Relaxed structures: P213 ZrOS(110) on P63/mmc MoSe2(0001)

2 cells of ZrOS(110) on 10 of MoSe2(0001), with [001] along [1-100]; the film is strained by +2.5% and +0.4% in the plane and −1.2% along its normal. The learned potential PET-MAD placed the film on the substrate, for up to three pairs of terminations. DFT then relaxed up to 6 Å on each side of the interface, with the rest of the substrate held and the rest of the film rigid, and the same atoms of each slab alone.

The interface (40 Mo, 40 O, 40 S, 80 Se and 40 Zr atoms), relaxed in r2SCAN+rVV10:
240
Lattice="0 5.733 0 -16.5498 0 0 0 0 60.48" pbc="T T F"
Se -14.89 0.955 7.724
Se -11.58 0.955 7.724
Se -8.27 0.955 7.724
Se -4.96 0.955 7.724
Se -1.65 0.955 7.724
Se -16.545 3.822 7.724
Se -13.235 3.822 7.724
Se -9.925 3.822 7.724
Se -6.615 3.822 7.724
Se -3.305 3.822 7.724
Mo -16.547 1.91 9.378
Mo -13.237 1.91 9.378
Mo -9.927 1.91 9.378
Mo -6.617 1.91 9.378
Mo -3.307 1.91 9.378
Mo -14.892 4.777 9.378
Mo -11.582 4.777 9.378
Mo -8.272 4.777 9.378
Mo -4.962 4.777 9.378
Mo -1.652 4.777 9.378
Se -14.892 0.954 11.027
Se -11.582 0.954 11.027
Se -8.273 0.954 11.027
Se -4.963 0.954 11.027
Se -1.653 0.954 11.027
Se -16.547 3.821 11.027
Se -13.237 3.821 11.027
Se -9.928 3.821 11.027
Se -6.617 3.821 11.027
Se -3.308 3.821 11.027
Se -13.24 1.911 14.312
Se -9.93 1.911 14.312
Se -6.62 1.911 14.312
Se -3.31 1.911 14.312
Se 0 1.911 14.312
Se -14.895 4.777 14.312
Se -11.585 4.777 14.312
Se -8.275 4.777 14.312
Se -4.965 4.777 14.312
Se -1.655 4.777 14.312
Mo -14.895 0.956 15.971
Mo -11.585 0.956 15.971
Mo -8.275 0.956 15.971
Mo -4.965 0.956 15.971
Mo -1.655 0.956 15.971
Mo -13.24 3.822 15.971
Mo -9.93 3.822 15.971
Mo -6.62 3.822 15.971
Mo -3.31 3.822 15.971
Mo 0 3.822 15.971
Se -13.24 1.911 17.631
Se -9.93 1.911 17.631
Se -6.62 1.911 17.631
Se -3.31 1.911 17.631
Se 0 1.911 17.631
Se -14.895 4.777 17.631
Se -11.585 4.777 17.631
Se -8.275 4.777 17.631
Se -4.965 4.777 17.631
Se -1.655 4.777 17.631
Se -14.895 0.956 20.875
Se -11.585 0.956 20.875
Se -8.275 0.956 20.875
Se -4.965 0.956 20.875
Se -1.655 0.956 20.875
Se -13.24 3.822 20.875
Se -9.93 3.822 20.875
Se -6.62 3.822 20.875
Se -3.31 3.822 20.875
Se 0 3.822 20.875
Mo -13.24 1.911 22.534
Mo -9.93 1.911 22.534
Mo -6.62 1.911 22.534
Mo -3.31 1.911 22.534
Mo 0 1.911 22.534
Mo -14.895 4.777 22.534
Mo -11.585 4.777 22.534
Mo -8.275 4.777 22.534
Mo -4.965 4.777 22.534
Mo -1.655 4.777 22.534
Se -14.895 0.956 24.194
Se -11.585 0.956 24.194
Se -8.275 0.956 24.194
Se -4.965 0.956 24.194
Se -1.655 0.956 24.194
Se -13.24 3.822 24.194
Se -9.93 3.822 24.194
Se -6.62 3.822 24.194
Se -3.31 3.822 24.194
Se 0 3.822 24.194
Se -13.254 1.887 27.427
Se -9.94 1.915 27.42
Se -6.623 1.922 27.407
Se -3.311 1.907 27.428
Se -0.008 1.886 27.442
Se -14.91 4.772 27.42
Se -11.592 4.778 27.411
Se -8.292 4.794 27.405
Se -4.959 4.792 27.406
Se -1.66 4.774 27.426
Mo -6.625 3.851 29.046
Mo -14.902 0.935 29.105
Mo -11.585 0.948 29.08
Mo -1.671 0.944 29.097
Mo -8.28 0.966 29.068
Mo -4.973 0.961 29.077
Mo -13.247 3.81 29.057
Mo -9.938 3.828 29.071
Mo -3.32 3.821 29.075
Mo -0.008 3.804 29.075
Se -13.228 1.915 30.731
Se -9.924 1.918 30.744
Se -6.629 1.96 30.688
Se -14.895 4.735 30.726
Se -11.604 4.762 30.72
Se -8.28 4.786 30.724
Se -4.975 4.782 30.729
Se -1.659 4.753 30.726
Se -3.335 1.917 30.753
Se -0.021 1.894 30.764
S -6.365 0.593 33.502
S -14.604 0.666 33.527
S -10.819 5.444 33.985
S -2.545 5.468 33.971
O -13.459 3.426 34.194
O -5.193 3.388 34.189
Zr -8.724 0.97 34.42
Zr -0.429 1.005 34.39
Zr -12.307 1.916 34.74
Zr -4.015 1.902 34.731
O -10.225 2.482 34.731
O -1.934 2.501 34.718
Zr -14.298 4.706 35.441
Zr -6.024 4.678 35.437
O -16.433 5.124 35.401
O -8.16 5.104 35.434
O -13.068 0.583 36.1
O -4.801 0.576 36.088
S -15.799 2.45 36.145
S -7.525 2.432 36.146
Zr -9.714 3.919 36.109
Zr -1.432 3.938 36.101
S -12.266 3.378 36.829
S -3.982 3.374 36.82
S -10.23 0.539 37.413
S -1.956 0.542 37.411
Zr -12.903 1.064 38.121
Zr -4.63 1.06 38.112
O -9.448 3.454 38.125
O -1.172 3.46 38.119
S -15.018 5.309 38.098
S -6.739 5.305 38.101
Zr -16.412 1.895 38.688
Zr -8.133 1.891 38.69
O -14.368 2.365 38.866
O -6.093 2.365 38.866
O -12.289 5.233 39.339
O -4.014 5.233 39.339
Zr -10.241 4.757 39.53
Zr -1.966 4.757 39.53
O -8.944 0.584 40.092
O -0.669 0.584 40.092
S -11.628 2.45 40.093
S -3.353 2.45 40.093
Zr -13.766 3.944 40.085
Zr -5.492 3.944 40.085
S -16.428 3.387 40.758
S -8.153 3.387 40.758
S -14.373 0.514 41.428
S -6.098 0.514 41.428
Zr -8.752 1.078 42.103
Zr -0.477 1.078 42.103
O -13.582 3.445 42.096
O -5.307 3.445 42.096
S -10.888 5.316 42.096
S -2.613 5.316 42.096
Zr -12.282 1.891 42.66
Zr -4.007 1.891 42.66
O -10.23 2.365 42.854
O -1.956 2.365 42.854
O -16.427 5.233 43.327
O -8.152 5.233 43.327
Zr -14.378 4.757 43.518
Zr -6.104 4.757 43.518
O -13.081 0.584 44.08
O -4.806 0.584 44.08
S -15.765 2.45 44.081
S -7.49 2.45 44.081
Zr -9.629 3.944 44.073
Zr -1.354 3.944 44.073
S -12.29 3.387 44.746
S -4.015 3.387 44.746
S -10.236 0.514 45.416
S -1.961 0.514 45.416
Zr -12.889 1.078 46.091
Zr -4.614 1.078 46.091
O -9.444 3.445 46.084
O -1.169 3.445 46.084
S -15.026 5.316 46.084
S -6.751 5.316 46.084
Zr -16.419 1.891 46.647
Zr -8.144 1.891 46.647
O -14.368 2.365 46.842
O -6.093 2.365 46.842
O -12.289 5.233 47.315
O -4.014 5.233 47.315
Zr -10.241 4.757 47.505
Zr -1.966 4.757 47.505
O -8.928 0.588 48.057
O -0.653 0.588 48.057
S -11.642 2.441 48.076
S -3.367 2.441 48.076
Zr -13.741 3.925 48.062
Zr -5.466 3.925 48.062
S -16.418 3.414 48.774
S -8.143 3.414 48.774
S -14.395 0.517 49.359
S -6.12 0.517 49.359
S -10.86 5.326 50.023
S -2.585 5.326 50.023
Zr -8.673 1.077 50.066
Zr -0.398 1.077 50.066
O -13.566 3.456 50.11
O -5.291 3.456 50.11
O -10.228 2.251 50.743
O -1.953 2.251 50.743
Zr -12.352 1.848 50.77
Zr -4.077 1.848 50.77
Zr -14.379 4.795 51.438
Zr -6.104 4.795 51.438
O -16.451 5.398 51.464
O -8.176 5.398 51.464
Zr -9.669 3.87 51.747
Zr -1.394 3.87 51.747
O -13.199 0.531 51.987
O -4.924 0.531 51.987
S -15.852 2.636 52.268
S -7.577 2.636 52.268
S -11.96 3.473 52.774
S -3.685 3.473 52.774

The strained slab of P213 ZrOS(110) alone (40 O, 40 S and 40 Zr atoms), relaxed in r2SCAN+rVV10:
120
Lattice="0 5.733 0 -16.5498 0 0 0 0 33.6" pbc="T T F"
S -14.703 0.579 7.137
S -6.431 0.577 7.136
S -10.812 5.437 7.641
S -2.536 5.44 7.638
O -13.459 3.361 7.899
O -5.184 3.36 7.899
Zr -8.708 0.938 8.146
Zr -0.433 0.939 8.145
Zr -12.288 1.877 8.445
Zr -4.011 1.878 8.446
O -10.221 2.466 8.444
O -1.944 2.468 8.444
Zr -14.304 4.666 9.113
Zr -6.03 4.665 9.113
O -16.433 5.078 9.162
O -8.158 5.078 9.164
O -13.088 0.548 9.781
O -4.813 0.548 9.781
Zr -9.717 3.89 9.821
Zr -1.44 3.891 9.822
S -15.792 2.413 9.864
S -7.518 2.413 9.864
S -12.268 3.345 10.536
S -3.993 3.346 10.536
S -10.24 0.508 11.119
S -1.965 0.508 11.118
Zr -12.909 1.024 11.818
Zr -4.634 1.024 11.818
O -9.45 3.421 11.836
O -1.174 3.421 11.836
S -15.014 5.275 11.809
S -6.738 5.275 11.809
Zr -16.408 1.858 12.398
Zr -8.133 1.858 12.398
O -14.37 2.33 12.576
O -6.095 2.33 12.576
O -12.291 5.198 13.049
O -4.016 5.198 13.049
Zr -10.243 4.722 13.239
Zr -1.968 4.722 13.239
O -8.946 0.548 13.801
O -0.671 0.548 13.801
S -11.63 2.414 13.802
S -3.355 2.414 13.802
Zr -13.768 3.909 13.794
Zr -5.494 3.909 13.794
S -16.43 3.352 14.468
S -8.155 3.352 14.468
S -14.375 0.479 15.138
S -6.1 0.479 15.138
Zr -8.754 1.043 15.812
Zr -0.479 1.043 15.812
O -13.584 3.409 15.806
O -5.309 3.409 15.806
S -10.89 5.281 15.806
S -2.615 5.281 15.806
Zr -12.284 1.856 16.369
Zr -4.009 1.856 16.369
O -10.232 2.33 16.564
O -1.958 2.33 16.564
O -16.428 5.198 17.037
O -8.154 5.198 17.037
Zr -14.38 4.722 17.227
Zr -6.106 4.722 17.227
O -13.083 0.548 17.789
O -4.809 0.548 17.789
S -15.767 2.414 17.79
S -7.492 2.414 17.79
Zr -9.631 3.909 17.782
Zr -1.356 3.909 17.782
S -12.292 3.352 18.456
S -4.017 3.352 18.456
S -10.238 0.479 19.126
S -1.963 0.479 19.126
Zr -12.891 1.043 19.8
Zr -4.616 1.043 19.8
O -9.446 3.409 19.794
O -1.171 3.409 19.794
S -15.028 5.281 19.794
S -6.753 5.281 19.794
Zr -16.421 1.856 20.357
Zr -8.146 1.856 20.357
O -14.37 2.33 20.551
O -6.095 2.33 20.551
O -12.291 5.198 21.024
O -4.016 5.198 21.024
Zr -10.243 4.722 21.215
Zr -1.968 4.722 21.215
O -8.93 0.553 21.766
O -0.655 0.553 21.766
S -11.644 2.406 21.786
S -3.369 2.406 21.786
Zr -13.743 3.89 21.771
Zr -5.468 3.89 21.771
S -16.42 3.379 22.483
S -8.145 3.379 22.483
S -14.397 0.481 23.069
S -6.122 0.481 23.069
S -10.862 5.29 23.733
S -2.587 5.29 23.733
Zr -8.675 1.042 23.776
Zr -0.4 1.042 23.776
O -13.568 3.421 23.819
O -5.293 3.421 23.819
Zr -12.354 1.813 24.479
Zr -4.079 1.813 24.479
O -10.23 2.216 24.453
O -1.955 2.216 24.453
Zr -14.381 4.76 25.147
Zr -6.106 4.76 25.147
O -16.453 5.363 25.173
O -8.178 5.363 25.173
Zr -9.671 3.835 25.456
Zr -1.396 3.835 25.456
O -13.201 0.496 25.696
O -4.926 0.496 25.696
S -15.854 2.6 25.978
S -7.579 2.6 25.978
S -11.962 3.437 26.483
S -3.687 3.437 26.483
